Relaxed structures: P-4m2 AlInP2(100) [zincblende (110)] on F-43m BeSe(100)

6 cells of AlInP2(100) on 10 of BeSe(100), with [010] along [02-1]; the film is strained by +1.3% and −3.9% in the plane and +0.5% along its normal. The learned potential PET-MAD placed the film on the substrate, for up to three pairs of terminations. DFT then relaxed up to 6 Å on each side of the interface, with the rest of the substrate held and the rest of the film rigid, and the same atoms of each slab alone.

The strained slab of P-4m2 AlInP2(100) [zincblende (110)] alone (30 Al, 30 In and 60 P atoms), relaxed in r2SCAN+rVV10:
120
Lattice="-3.6455 10.9365 0 -10.9365 -3.6455 0 0 0 32" pbc="T T F"
P -7.364 -2.332 6.731
P -1.896 -0.509 6.731
P -8.579 1.314 6.732
P -3.111 3.137 6.731
P -9.795 4.96 6.731
P -4.327 6.782 6.731
Al -6.954 -0.17 7.451
Al -1.485 1.653 7.45
Al -8.168 3.476 7.45
Al -2.7 5.299 7.451
Al -9.384 7.122 7.451
Al -3.915 8.944 7.45
In -8.682 -2.771 8.88
In -3.214 -0.948 8.88
In -9.897 0.874 8.88
In -4.429 2.697 8.88
In -11.113 4.52 8.88
In -5.644 6.343 8.88
P -10.822 -1.459 9.065
P -5.354 0.363 9.066
P -12.037 2.186 9.066
P -6.569 4.009 9.066
P -13.253 5.832 9.066
P -7.784 7.655 9.066
P -7.289 -2.306 10.987
P -1.821 -0.483 10.987
P -8.504 1.339 10.987
P -3.036 3.162 10.987
P -9.719 4.985 10.987
P -4.251 6.808 10.987
Al -6.599 -0.051 11.054
Al -1.131 1.772 11.054
Al -7.814 3.594 11.054
Al -2.346 5.417 11.054
Al -9.03 7.24 11.054
Al -3.561 9.063 11.054
In -8.707 -2.778 13.035
P -10.845 -1.464 13.033
In -3.239 -0.956 13.035
P -5.377 0.358 13.033
In -9.922 0.867 13.035
P -12.06 2.181 13.033
In -4.454 2.69 13.035
P -6.592 4.004 13.033
In -11.137 4.513 13.035
P -13.275 5.827 13.033
In -5.669 6.335 13.035
P -7.807 7.649 13.033
P -7.255 -2.305 15.043
P -1.787 -0.482 15.043
Al -6.582 -0.053 15.043
P -8.471 1.341 15.043
Al -1.114 1.77 15.043
P -3.002 3.163 15.043
Al -7.797 3.593 15.043
P -9.686 4.986 15.043
Al -2.329 5.416 15.043
P -4.218 6.809 15.043
Al -9.013 7.238 15.043
Al -3.544 9.061 15.043
In -8.707 -2.778 17.053
P -10.845 -1.464 17.052
In -3.239 -0.956 17.053
P -5.377 0.358 17.052
In -9.922 0.867 17.053
P -12.06 2.181 17.052
In -4.454 2.69 17.053
P -6.592 4.004 17.052
In -11.137 4.513 17.053
P -13.275 5.827 17.052
In -5.669 6.335 17.053
P -7.807 7.649 17.052
P -7.255 -2.305 19.062
P -1.787 -0.482 19.062
Al -6.582 -0.053 19.062
P -8.471 1.341 19.062
Al -1.114 1.77 19.062
P -3.002 3.163 19.062
Al -7.797 3.593 19.062
P -9.686 4.986 19.062
Al -2.329 5.416 19.062
P -4.218 6.809 19.062
Al -9.013 7.238 19.062
Al -3.544 9.061 19.062
In -8.722 -2.793 21.036
In -3.253 -0.97 21.036
In -9.937 0.853 21.036
In -4.468 2.675 21.036
In -11.152 4.498 21.036
In -5.684 6.321 21.036
P -10.871 -1.485 21.087
P -5.403 0.338 21.087
P -12.086 2.161 21.087
P -6.618 3.984 21.087
P -13.302 5.807 21.087
P -7.833 7.629 21.087
P -7.276 -2.316 23.079
P -1.808 -0.493 23.079
Al -6.598 -0.063 23.143
P -8.492 1.33 23.079
Al -1.13 1.759 23.143
P -3.023 3.153 23.079
Al -7.813 3.582 23.143
P -9.707 4.975 23.079
Al -2.345 5.405 23.143
P -4.238 6.798 23.079
Al -9.028 7.228 23.143
Al -3.56 9.05 23.143
In -9.109 -2.926 24.635
In -3.641 -1.103 24.635
In -10.324 0.72 24.635
In -4.856 2.543 24.635
In -11.54 4.365 24.635
In -6.071 6.188 24.635
P -11.035 -1.543 25.247
P -5.567 0.279 25.247
P -12.251 2.102 25.247
P -6.782 3.925 25.247
P -13.466 5.748 25.247
P -7.997 7.57 25.247

The interface (30 Al, 70 Be, 30 In, 60 P and 70 Se atoms), relaxed in r2SCAN+rVV10:
260
Lattice="-3.6455 10.9365 0 -10.9365 -3.6455 0 0 0 50.4" pbc="T T F"
Be -9.101 -1.821 7.068
Se -5.467 -0.166 7.143
Se -9.114 0.169 7.143
Se -1.823 0.169 7.143
Be -12.747 1.825 7.068
Be -5.456 1.825 7.068
Se -9.112 3.479 7.143
Se -1.821 3.479 7.143
Se -12.759 3.814 7.143
Se -5.468 3.814 7.143
Be -9.101 5.47 7.068
Se -12.758 7.125 7.143
Se -5.467 7.125 7.143
Se -9.114 7.46 7.143
Be -5.456 9.116 7.068
Be -10.935 -3.645 8.479
Be -10.936 -0.004 8.482
Be -7.29 0 8.479
Be -3.645 -0.004 8.482
Be -10.935 3.646 8.479
Be -7.29 3.641 8.482
Be -3.644 3.646 8.479
Be -10.936 7.287 8.482
Be -7.29 7.291 8.479
Be -3.645 7.287 8.482
Se -10.93 -1.826 9.789
Se -7.296 -1.824 9.785
Se -10.942 1.822 9.785
Se -7.284 1.82 9.789
Se -3.651 1.822 9.785
Se -10.93 5.465 9.789
Se -7.296 5.467 9.785
Se -3.639 5.465 9.789
Se -7.284 9.111 9.789
Se -3.651 9.113 9.785
Be -9.113 -1.823 11.074
Be -5.468 -1.822 11.064
Be -9.114 1.823 11.064
Be -5.468 1.823 11.074
Be -1.823 1.823 11.064
Be -12.759 5.469 11.064
Be -9.113 5.468 11.074
Be -5.468 5.469 11.064
Be -1.822 5.468 11.074
Be -5.468 9.114 11.074
Se -9.114 0 12.348
Se -5.468 0 12.348
Se -1.823 0 12.348
Se -12.759 3.646 12.348
Se -9.114 3.645 12.348
Se -5.468 3.646 12.348
Se -1.823 3.646 12.348
Se -12.759 7.291 12.348
Se -9.114 7.291 12.348
Se -5.468 7.291 12.348
Be -10.937 0 13.637
Be -7.291 0 13.637
Be -3.646 0 13.637
Be 0 0 13.637
Be -10.937 3.646 13.637
Be -7.291 3.646 13.637
Be -3.646 3.646 13.637
Be -10.937 7.291 13.637
Be -7.291 7.291 13.637
Be -3.646 7.291 13.637
Se -10.937 -1.823 14.926
Se -7.291 -1.823 14.926
Se -10.937 1.823 14.926
Se -7.291 1.823 14.926
Se -3.646 1.823 14.926
Se -10.937 5.468 14.926
Se -7.291 5.468 14.926
Se -3.646 5.468 14.926
Se -7.291 9.114 14.926
Se -3.646 9.114 14.926
Be -9.114 -1.823 16.215
Be -5.468 -1.823 16.215
Be -9.114 1.823 16.215
Be -5.468 1.823 16.215
Be -1.823 1.823 16.215
Be -12.759 5.468 16.215
Be -9.114 5.468 16.215
Be -5.468 5.468 16.215
Be -1.823 5.468 16.215
Be -5.468 9.114 16.215
Se -9.114 0 17.504
Se -5.468 0 17.504
Se -1.823 0 17.504
Se -12.759 3.646 17.504
Se -9.114 3.645 17.504
Se -5.468 3.646 17.504
Se -1.823 3.646 17.504
Se -12.759 7.291 17.504
Se -9.114 7.291 17.504
Se -5.468 7.291 17.504
Be -10.95 -0.018 18.727
Be -7.258 -0.045 18.789
Be -3.642 0.038 18.814
Be -7.26 3.622 18.767
Be -10.957 3.695 18.76
Be -3.659 3.692 18.839
Be -7.295 7.244 18.799
Be -10.928 7.307 18.793
Be -3.666 7.299 18.821
Be -3.658 10.924 18.781
Se -10.879 -1.802 20.003
Se -11.009 1.812 19.955
Se -7.095 1.787 20.012
Se -7.274 9.104 20.045
Se -7.222 -1.834 20.128
Se -7.338 5.377 20.083
Se -11.065 5.492 20.055
Se -3.686 9.125 20.097
Se -3.622 1.893 20.16
Se -3.789 5.516 20.178
Be -8.899 1.712 21.103
Be -9.247 5.237 21.229
Be -9.107 -1.745 21.345
Be -1.702 1.904 21.291
Be -2.008 5.768 21.429
Be -8.984 8.995 21.395
Be -5.53 9.089 21.398
Be -12.861 5.626 21.455
Be -5.418 1.847 21.576
Be -5.673 5.41 21.598
Be -10.666 1.259 22.211
Se -9.498 3.315 22.43
Se -8.97 0.031 22.512
Se -1.534 0.068 22.472
Se -9.099 7.028 22.486
Se -1.639 3.983 22.622
Se -12.893 3.934 22.781
Se -5.819 7.278 22.818
Se -5.034 -0.059 22.874
Se -12.8 7.519 22.889
Se -5.695 3.541 22.966
Be -3.109 0.758 23.625
Be -10.804 7.614 23.584
Be -7.83 3.048 23.722
Be -3.943 7.465 23.796
Al -10.895 -3.075 24.906
Al -7.895 6.869 24.897
P -2 1.89 25.112
Al -1.646 4.247 25.107
P -4.113 9.257 25.147
Al -5.777 -0.354 25.222
P -7.451 1.254 25.155
P -8.204 4.553 25.213
P -3.293 5.9 25.203
P -9.824 8.267 25.278
Al -13.248 4.297 25.672
Al -6.428 3.21 25.767
P -9.728 -2.212 26.943
P -11.052 1.416 26.911
In -8.855 0.193 27.006
In -9.799 3.694 27.003
P -4.261 -0.359 27.116
P -6.73 7.001 27.089
In -5.705 9.257 27.118
In -11.198 7.533 27.228
In -3.134 1.836 27.34
P -11.847 5.101 27.3
In -4.571 5.786 27.323
P -5.091 3.373 27.571
Al -10.789 -2.568 29.105
P -7.363 0.564 29.087
Al -12.054 1.115 29.103
P -8.496 4.211 29.14
Al -7.836 6.495 29.138
P -4.25 9.787 29.136
Al -5.416 -0.775 29.161
Al -6.634 2.803 29.247
Al -13.268 4.759 29.197
P -2.994 6.176 29.226
P -9.709 7.908 29.208
P -1.705 2.491 29.25
P -9.643 -2.18 31.178
P -4.175 -0.358 31.178
In -8.72 0.151 31.18
P -10.858 1.465 31.178
In -3.252 1.974 31.18
P -5.39 3.288 31.178
In -9.935 3.797 31.18
P -12.073 5.111 31.178
In -4.467 5.619 31.18
P -6.605 6.933 31.178
In -11.151 7.442 31.18
In -5.682 9.265 31.18
Al -10.849 -2.591 33.188
Al -5.38 -0.769 33.188
P -7.269 0.625 33.188
Al -12.064 1.054 33.188
P -1.8 2.447 33.188
Al -6.596 2.877 33.188
P -8.484 4.27 33.188
Al -13.279 4.7 33.188
P -3.016 6.093 33.188
Al -7.811 6.522 33.188
P -9.699 7.915 33.188
P -4.231 9.738 33.188
P -9.643 -2.18 35.197
P -4.175 -0.358 35.197
In -8.72 0.151 35.198
P -10.858 1.465 35.197
In -3.252 1.974 35.198
P -5.39 3.288 35.197
In -9.935 3.797 35.198
P -12.073 5.111 35.197
In -4.467 5.619 35.198
P -6.605 6.933 35.197
In -11.151 7.442 35.198
In -5.682 9.265 35.198
Al -10.849 -2.591 37.207
Al -5.38 -0.769 37.207
P -7.269 0.625 37.207
Al -12.064 1.054 37.207
P -1.8 2.447 37.207
Al -6.596 2.877 37.207
P -8.484 4.27 37.207
Al -13.279 4.7 37.207
P -3.016 6.093 37.207
Al -7.811 6.522 37.207
P -9.699 7.915 37.207
P -4.231 9.738 37.207
P -9.669 -2.201 39.232
P -4.201 -0.378 39.232
In -8.735 0.137 39.181
P -10.884 1.445 39.232
In -3.267 1.959 39.181
P -5.416 3.268 39.232
In -9.95 3.782 39.181
P -12.1 5.09 39.232
In -4.482 5.605 39.181
P -6.631 6.913 39.232
In -11.165 7.428 39.181
In -5.697 9.25 39.181
P -7.29 0.614 41.224
P -1.821 2.437 41.224
P -8.505 4.259 41.224
P -3.037 6.082 41.224
P -9.72 7.905 41.224
P -4.252 9.728 41.224
Al -10.865 -2.602 41.288
Al -5.396 -0.779 41.288
Al -12.08 1.043 41.288
Al -6.612 2.866 41.288
Al -13.295 4.689 41.288
Al -7.827 6.512 41.288
In -9.123 0.004 42.78
In -3.654 1.826 42.78
In -10.338 3.649 42.78
In -4.869 5.472 42.78
In -11.553 7.295 42.78
In -6.085 9.117 42.78
P -9.834 -2.26 43.391
P -4.365 -0.437 43.391
P -11.049 1.386 43.391
P -5.58 3.209 43.391
P -12.264 5.032 43.391
P -6.796 6.854 43.391

The interface (30 Al, 70 Be, 30 In, 60 P and 70 Se atoms), relaxed in r2SCAN+rVV10:
260
Lattice="-3.6455 10.9365 0 -10.9365 -3.6455 0 0 0 53.76" pbc="T T F"
Se -5.472 -0.001 7.08
Se -9.117 3.645 7.08
Se -1.826 3.645 7.08
Se -12.763 7.29 7.08
Se -5.472 7.29 7.08
Be -11.416 -0.001 8.631
Be -6.823 -0.001 8.629
Be -4.125 -0.001 8.631
Be -10.468 3.644 8.629
Be -7.77 3.645 8.631
Be -3.177 3.644 8.629
Be -14.114 7.29 8.629
Be -11.416 7.29 8.631
Be -6.823 7.29 8.629
Be -4.125 7.29 8.631
Se -10.936 -1.824 9.785
Se -7.295 -1.823 9.787
Se -10.94 1.822 9.787
Se -7.291 1.821 9.785
Se -3.649 1.822 9.787
Se -10.936 5.466 9.785
Se -7.295 5.468 9.787
Se -3.645 5.466 9.785
Se -7.291 9.112 9.785
Se -3.649 9.113 9.787
Be -9.116 -1.798 11.086
Be -12.761 1.847 11.086
Be -9.115 1.795 11.082
Be -5.47 1.847 11.086
Be -1.824 1.795 11.082
Be -12.761 5.441 11.082
Be -5.47 5.441 11.082
Be -9.116 5.493 11.086
Be -9.115 9.086 11.082
Be -5.47 9.138 11.086
Se -9.113 0 12.376
Se -5.468 -0.004 12.354
Se -1.822 0 12.376
Se -12.758 3.645 12.376
Se -9.113 3.642 12.354
Se -5.468 3.645 12.376
Se -1.822 3.642 12.354
Se -12.758 7.287 12.354
Se -9.113 7.291 12.376
Se -5.468 7.287 12.354
Be -10.937 0 13.644
Be -7.291 0 13.644
Be -3.646 0 13.644
Be 0 0 13.644
Be -10.937 3.646 13.644
Be -7.291 3.646 13.644
Be -3.646 3.646 13.644
Be -10.937 7.291 13.644
Be -7.291 7.291 13.644
Be -3.646 7.291 13.644
Se -10.937 -1.823 14.933
Se -7.291 -1.823 14.933
Se -10.937 1.823 14.933
Se -7.291 1.823 14.933
Se -3.646 1.823 14.933
Se -10.937 5.468 14.933
Se -7.291 5.468 14.933
Se -3.646 5.468 14.933
Se -7.291 9.114 14.933
Se -3.646 9.114 14.933
Be -9.114 -1.823 16.222
Be -5.468 -1.823 16.222
Be -9.114 1.823 16.222
Be -5.468 1.823 16.222
Be -1.823 1.823 16.222
Be -12.759 5.468 16.222
Be -9.114 5.468 16.222
Be -5.468 5.468 16.222
Be -1.823 5.468 16.222
Be -5.468 9.114 16.222
Se -9.114 0 17.511
Se -5.468 0 17.511
Se -1.823 0 17.511
Se -12.759 3.646 17.511
Se -9.114 3.645 17.511
Se -5.468 3.646 17.511
Se -1.823 3.646 17.511
Se -12.759 7.291 17.511
Se -9.114 7.291 17.511
Se -5.468 7.291 17.511
Be -10.937 0 18.799
Be -7.291 0 18.799
Be -3.646 0 18.799
Be 0 0 18.799
Be -10.937 3.646 18.799
Be -7.291 3.646 18.799
Be -3.646 3.646 18.799
Be -10.937 7.291 18.799
Be -7.291 7.291 18.799
Be -3.646 7.291 18.799
Se -10.937 -1.824 20.089
Se -7.278 -1.827 20.071
Se -10.944 1.826 20.065
Se -7.284 1.824 20.086
Se -3.642 1.822 20.068
Se -10.936 5.469 20.095
Se -7.299 5.47 20.074
Se -3.652 5.471 20.086
Se -7.288 9.112 20.089
Se -3.646 9.115 20.074
Be -9.081 -1.83 21.346
Be -9.139 1.837 21.34
Be -12.744 1.829 21.356
Be -5.434 1.814 21.361
Be -1.849 1.833 21.363
Be -12.785 5.463 21.366
Be -9.091 5.471 21.376
Be -5.499 5.47 21.357
Be -9.124 9.097 21.369
Be -5.446 9.124 21.362
Se -9.1 0.008 22.608
Se -5.471 3.64 22.646
Se -5.434 -0.023 22.665
Se -1.815 0.015 22.671
Se -12.779 3.638 22.672
Se -9.134 3.645 22.663
Se -1.835 3.663 22.661
Se -12.743 7.287 22.659
Se -9.109 7.288 22.706
Se -5.484 7.301 22.655
Be -10.913 -3.156 23.808
Be -10.914 -0.43 23.762
Be -7.279 0.442 23.77
Be -7.298 3.152 23.79
Be -10.962 4.101 23.841
Be -3.668 4.125 23.832
Be -3.681 6.841 23.84
Be -3.616 -0.446 23.869
Be -10.944 6.815 23.865
Be -7.276 7.734 23.877
Se -10.867 -1.767 25.307
Se -7.287 1.787 25.305
Se -10.969 5.444 25.394
Se -3.746 5.477 25.369
Se -7.166 9.118 25.407
P -6.312 -0.834 28.22
P -8.683 6.445 28.218
P -3.235 8.228 28.206
P -0.833 0.911 28.333
P -1.979 4.562 28.258
P -7.5 2.84 28.351
In -7.966 8.745 28.706
In -5.562 1.421 28.834
In -12.219 3.209 28.791
In -6.728 5.11 28.837
In -13.433 6.842 28.81
In -10.986 -0.469 28.856
Al -7.286 -1.197 30.343
Al -9.706 6.097 30.323
Al -4.253 7.918 30.325
P -9.182 0.194 30.423
Al -1.84 0.587 30.417
P -3.727 2.001 30.412
Al -8.527 2.462 30.413
P -10.427 3.85 30.397
Al -3.015 4.247 30.357
P -4.902 5.659 30.415
P -11.613 7.482 30.382
P -6.179 9.279 30.377
P -6.112 -0.821 32.408
In -10.653 -0.296 32.443
P -0.635 1.01 32.437
In -5.185 1.517 32.44
P -7.322 2.841 32.44
In -11.876 3.363 32.433
P -1.857 4.663 32.419
In -6.39 5.177 32.432
P -8.549 6.469 32.403
In -13.065 6.994 32.424
P -3.088 8.314 32.4
In -7.61 8.801 32.425
Al -7.307 -1.209 34.432
P -9.196 0.184 34.432
Al -1.839 0.614 34.432
P -3.727 2.007 34.432
Al -8.523 2.437 34.432
P -10.411 3.83 34.432
Al -3.054 4.259 34.432
P -4.943 5.653 34.432
Al -9.738 6.082 34.432
P -11.626 7.475 34.432
Al -4.269 7.905 34.432
P -6.158 9.298 34.432
P -6.102 -0.798 36.441
In -10.647 -0.289 36.442
P -0.633 1.025 36.441
In -5.179 1.534 36.442
P -7.317 2.848 36.441
In -11.862 3.356 36.442
P -1.849 4.67 36.441
In -6.394 5.179 36.442
P -8.532 6.493 36.441
In -13.078 7.002 36.442
P -3.064 8.316 36.441
In -7.609 8.825 36.442
Al -7.307 -1.209 38.451
P -9.196 0.184 38.451
Al -1.839 0.614 38.451
P -3.727 2.007 38.451
Al -8.523 2.437 38.451
P -10.411 3.83 38.451
Al -3.054 4.259 38.451
P -4.943 5.653 38.451
Al -9.738 6.082 38.451
P -11.626 7.475 38.451
Al -4.269 7.905 38.451
P -6.158 9.298 38.451
P -6.102 -0.798 40.46
In -10.647 -0.289 40.461
P -0.633 1.025 40.46
In -5.179 1.534 40.461
P -7.317 2.848 40.46
In -11.862 3.356 40.461
P -1.849 4.67 40.46
In -6.394 5.179 40.461
P -8.532 6.493 40.46
In -13.078 7.002 40.461
P -3.064 8.316 40.46
In -7.609 8.825 40.461
Al -7.328 -1.207 42.438
Al -1.86 0.616 42.438
Al -8.543 2.438 42.438
Al -3.075 4.261 42.438
Al -9.759 6.084 42.438
Al -4.29 7.907 42.438
P -9.226 0.185 42.501
P -3.757 2.008 42.501
P -10.441 3.831 42.501
P -4.973 5.653 42.501
P -11.656 7.476 42.501
P -6.188 9.299 42.501
P -6.078 -0.795 44.418
P -0.61 1.028 44.418
P -7.293 2.85 44.418
P -1.825 4.673 44.418
P -8.508 6.496 44.418
P -3.04 8.319 44.418
In -10.625 -0.286 44.602
In -5.157 1.537 44.602
In -11.84 3.36 44.602
In -6.372 5.182 44.602
In -13.055 7.005 44.602
In -7.587 8.828 44.602
Al -7.673 -1.323 46.036
Al -2.205 0.5 46.036
Al -8.888 2.323 46.036
Al -3.42 4.146 46.036
Al -10.104 5.968 46.036
Al -4.635 7.791 46.036
P -9.297 0.16 46.74
P -3.829 1.982 46.74
P -10.513 3.805 46.74
P -5.044 5.628 46.74
P -11.728 7.451 46.74
P -6.26 9.274 46.74

The strained slab of P-4m2 AlInP2(100) [zincblende (110)] alone (30 Al, 30 In and 60 P atoms), relaxed in r2SCAN+rVV10:
120
Lattice="-3.6455 10.9365 0 -10.9365 -3.6455 0 0 0 32" pbc="T T F"
P -6.273 -0.862 6.751
P -0.805 0.961 6.751
P -7.489 2.784 6.752
P -2.021 4.606 6.751
P -8.704 6.429 6.752
P -3.235 8.252 6.752
In -11.016 -0.417 7.343
In -5.548 1.405 7.343
In -12.231 3.227 7.343
In -6.763 5.051 7.343
In -13.446 6.874 7.343
In -7.978 8.696 7.344
Al -7.291 -1.201 8.856
P -9.191 0.191 8.917
Al -1.822 0.622 8.856
P -3.722 2.014 8.917
Al -8.506 2.445 8.857
P -10.406 3.837 8.917
Al -3.037 4.268 8.856
P -4.938 5.659 8.917
Al -9.721 6.09 8.857
P -11.621 7.482 8.917
Al -4.253 7.913 8.857
P -6.153 9.305 8.917
P -6.109 -0.806 10.917
P -0.64 1.017 10.917
P -7.323 2.84 10.917
P -1.855 4.663 10.917
P -8.539 6.485 10.917
P -3.07 8.308 10.917
In -10.644 -0.292 10.95
In -5.176 1.53 10.95
In -11.859 3.353 10.95
In -6.391 5.176 10.951
In -13.075 6.999 10.95
In -7.607 8.821 10.951
Al -7.294 -1.2 12.94
P -9.182 0.193 12.94
Al -1.825 0.622 12.94
P -3.714 2.015 12.94
Al -8.509 2.445 12.94
P -10.397 3.838 12.94
Al -3.041 4.268 12.94
P -4.929 5.661 12.94
Al -9.724 6.091 12.94
P -11.612 7.484 12.94
Al -4.256 7.913 12.94
P -6.144 9.306 12.94
P -6.088 -0.789 14.948
In -10.634 -0.281 14.95
P -0.62 1.033 14.948
In -5.165 1.542 14.95
P -7.303 2.856 14.948
In -11.849 3.365 14.95
P -1.835 4.679 14.948
In -6.381 5.188 14.95
P -8.518 6.502 14.948
In -13.064 7.01 14.95
P -3.05 8.324 14.948
In -7.596 8.833 14.95
Al -7.294 -1.2 16.958
P -9.182 0.193 16.958
Al -1.825 0.622 16.958
P -3.714 2.015 16.958
Al -8.509 2.445 16.958
P -10.397 3.838 16.958
Al -3.041 4.268 16.958
P -4.929 5.661 16.958
Al -9.724 6.091 16.958
P -11.612 7.484 16.958
Al -4.256 7.913 16.958
P -6.144 9.306 16.958
P -6.088 -0.789 18.967
In -10.634 -0.281 18.968
P -0.62 1.033 18.967
In -5.165 1.542 18.968
P -7.303 2.856 18.967
In -11.849 3.365 18.968
P -1.835 4.679 18.967
In -6.381 5.188 18.968
P -8.518 6.502 18.967
In -13.064 7.01 18.968
P -3.05 8.324 18.967
In -7.596 8.833 18.968
Al -7.315 -1.199 20.945
Al -1.847 0.624 20.945
Al -8.53 2.447 20.945
Al -3.062 4.269 20.945
Al -9.745 6.092 20.945
Al -4.277 7.915 20.945
P -9.212 0.193 21.008
P -3.744 2.016 21.008
P -10.427 3.839 21.008
P -4.959 5.662 21.008
P -11.642 7.484 21.008
P -6.174 9.307 21.008
P -6.064 -0.787 22.925
P -0.596 1.036 22.925
P -7.28 2.859 22.925
P -1.811 4.681 22.925
P -8.495 6.504 22.925
P -3.026 8.327 22.925
In -10.611 -0.278 23.109
In -5.143 1.545 23.109
In -11.827 3.368 23.109
In -6.358 5.191 23.109
In -13.042 7.013 23.109
In -7.574 8.836 23.109
Al -7.66 -1.315 24.543
Al -2.191 0.508 24.543
Al -8.875 2.331 24.543
Al -3.407 4.154 24.543
Al -10.09 5.977 24.543
Al -4.622 7.799 24.543
P -9.284 0.168 25.248
P -3.816 1.991 25.248
P -10.499 3.814 25.248
P -5.031 5.636 25.248
P -11.714 7.459 25.248
P -6.246 9.282 25.248
